Relaxed crystal structures

La3SbO7 (Cmcm), relaxed in r2SCANh:
{"group": "Cmcm", "cell": {"a": 11.16, "b": 7.604, "c": 7.747}, "sites": [["La", "4a", 0, 0, 0], ["La", "8g", 0.2273, 0.2971, 0.25], ["Sb", "4b", 0, 0.5, 0], ["O", "4c", 0, 0.4256, 0.25], ["O", "8g", 0.1305, 0.0236, 0.25], ["O", "16h", 0.124, 0.3172, 0.5343]]}

La12TaSb3O28 (C2/m), relaxed in r2SCANh:
{"group": "C2/m", "cell": {"a": 17.261, "b": 11.163, "c": 7.598, "beta": 116.08}, "sites": [["La", "2a", 0, 0, 0], ["La", "2d", 0, 0.5, 0.5], ["La", "4i", 0.2497, 0, 0.2525], ["La", "8j", 0.1246, 0.2276, 0.422], ["La", "8j", 0.125, 0.2727, 0.9216], ["Ta", "2b", 0, 0.5, 0], ["Sb", "2c", 0, 0, 0.5], ["Sb", "4i", 0.2495, 0, 0.7489], ["O", "4i", 0.1248, 0, 0.5494], ["O", "4i", 0.3749, 0, 0.9405], ["O", "8j", 0.0159, 0.3757, 0.2004], ["O", "8j", 0.0175, 0.1239, 0.7001], ["O", "8j", 0.1246, 0.1309, 0.1484], ["O", "8j", 0.1254, 0.3701, 0.6491], ["O", "8j", 0.2328, 0.1242, 0.9147], ["O", "8j", 0.2332, 0.3762, 0.4174]]}

La12BiSb3O28 (C2/m), relaxed in r2SCANh:
{"group": "C2/m", "cell": {"a": 17.317, "b": 11.173, "c": 7.637, "beta": 115.87}, "sites": [["La", "2a", 0, 0, 0], ["La", "2d", 0, 0.5, 0.5], ["La", "4i", 0.2504, 0, 0.2447], ["La", "8j", 0.1252, 0.2262, 0.8278], ["La", "8j", 0.1265, 0.2708, 0.3329], ["Bi", "2b", 0, 0.5, 0], ["Sb", "2c", 0, 0, 0.5], ["Sb", "4i", 0.2485, 0, 0.7484], ["O", "4i", 0.1244, 0, 0.6998], ["O", "4i", 0.3705, 0, 0.7893], ["O", "8j", 0.0161, 0.3715, 0.8225], ["O", "8j", 0.0171, 0.1236, 0.3349], ["O", "8j", 0.1248, 0.131, 0.1012], ["O", "8j", 0.1262, 0.3696, 0.6039], ["O", "8j", 0.231, 0.1252, 0.5511], ["O", "8j", 0.2332, 0.3769, 0.0495]]}

La12VSb3O28 (C2/m), no spin, relaxed in r2SCANh:
{"group": "C2/m", "cell": {"a": 17.103, "b": 11.143, "c": 7.543, "beta": 115.75}, "sites": [["La", "2a", 0, 0, 0], ["La", "2d", 0, 0.5, 0.5], ["La", "4i", 0.2493, 0, 0.2424], ["La", "8j", 0.1254, 0.2268, 0.4264], ["La", "8j", 0.1227, 0.2779, 0.9283], ["V", "2b", 0, 0.5, 0], ["Sb", "2c", 0, 0, 0.5], ["Sb", "4i", 0.2514, 0, 0.7524], ["O", "4i", 0.1257, 0, 0.5509], ["O", "4i", 0.3778, 0, 0.9489], ["O", "8j", 0.0185, 0.3819, 0.1901], ["O", "8j", 0.0174, 0.1248, 0.7009], ["O", "8j", 0.1249, 0.1307, 0.1502], ["O", "8j", 0.1238, 0.3697, 0.6504], ["O", "8j", 0.2333, 0.1237, 0.9191], ["O", "8j", 0.2317, 0.3748, 0.4132]]}

La12Sb3AsO28 (C2/m), relaxed in r2SCANh:
{"group": "C2/m", "cell": {"a": 17.098, "b": 11.134, "c": 7.558, "beta": 115.85}, "sites": [["La", "2a", 0, 0, 0], ["La", "2d", 0, 0.5, 0.5], ["La", "4i", 0.2503, 0, 0.2577], ["La", "8j", 0.1226, 0.2229, 0.4271], ["La", "8j", 0.1253, 0.2724, 0.9238], ["Sb", "2b", 0, 0.5, 0], ["Sb", "4i", 0.248, 0, 0.7477], ["As", "2c", 0, 0, 0.5], ["O", "4i", 0.1202, 0, 0.5465], ["O", "4i", 0.3742, 0, 0.9481], ["O", "8j", 0.0172, 0.3752, 0.2008], ["O", "8j", 0.0189, 0.1166, 0.6869], ["O", "8j", 0.1235, 0.131, 0.1491], ["O", "8j", 0.1252, 0.3697, 0.6496], ["O", "8j", 0.232, 0.1252, 0.9138], ["O", "8j", 0.2344, 0.3767, 0.4199]]}

La12NbSb3O28 (C2/m), relaxed in r2SCANh:
{"group": "C2/m", "cell": {"a": 17.263, "b": 11.161, "c": 7.594, "beta": 116.06}, "sites": [["La", "2a", 0, 0, 0], ["La", "2d", 0, 0.5, 0.5], ["La", "4i", 0.2496, 0, 0.2517], ["La", "8j", 0.1247, 0.2274, 0.4224], ["La", "8j", 0.125, 0.2731, 0.9221], ["Nb", "2b", 0, 0.5, 0], ["Sb", "2c", 0, 0, 0.5], ["Sb", "4i", 0.2494, 0, 0.7491], ["O", "4i", 0.1248, 0, 0.5494], ["O", "4i", 0.3746, 0, 0.941], ["O", "8j", 0.016, 0.3759, 0.2005], ["O", "8j", 0.0174, 0.124, 0.7001], ["O", "8j", 0.1246, 0.1309, 0.1485], ["O", "8j", 0.1253, 0.3701, 0.6492], ["O", "8j", 0.2326, 0.1243, 0.915], ["O", "8j", 0.2332, 0.3761, 0.417]]}

La12Sb3PO28 (C2/m), relaxed in r2SCANh:
{"group": "C2/m", "cell": {"a": 16.985, "b": 11.124, "c": 7.527, "beta": 115.67}, "sites": [["La", "2a", 0, 0, 0], ["La", "2d", 0, 0.5, 0.5], ["La", "4i", 0.2505, 0, 0.2615], ["La", "8j", 0.1206, 0.2195, 0.4301], ["La", "8j", 0.1256, 0.2726, 0.9258], ["Sb", "2b", 0, 0.5, 0], ["Sb", "4i", 0.2462, 0, 0.7466], ["P", "2c", 0, 0, 0.5], ["O", "4i", 0.1165, 0, 0.5457], ["O", "4i", 0.3735, 0, 0.9476], ["O", "8j", 0.0172, 0.3747, 0.2012], ["O", "8j", 0.0189, 0.1093, 0.6751], ["O", "8j", 0.1225, 0.1312, 0.1495], ["O", "8j", 0.1252, 0.3695, 0.6503], ["O", "8j", 0.2314, 0.1256, 0.9141], ["O", "8j", 0.2357, 0.3771, 0.4213]]}
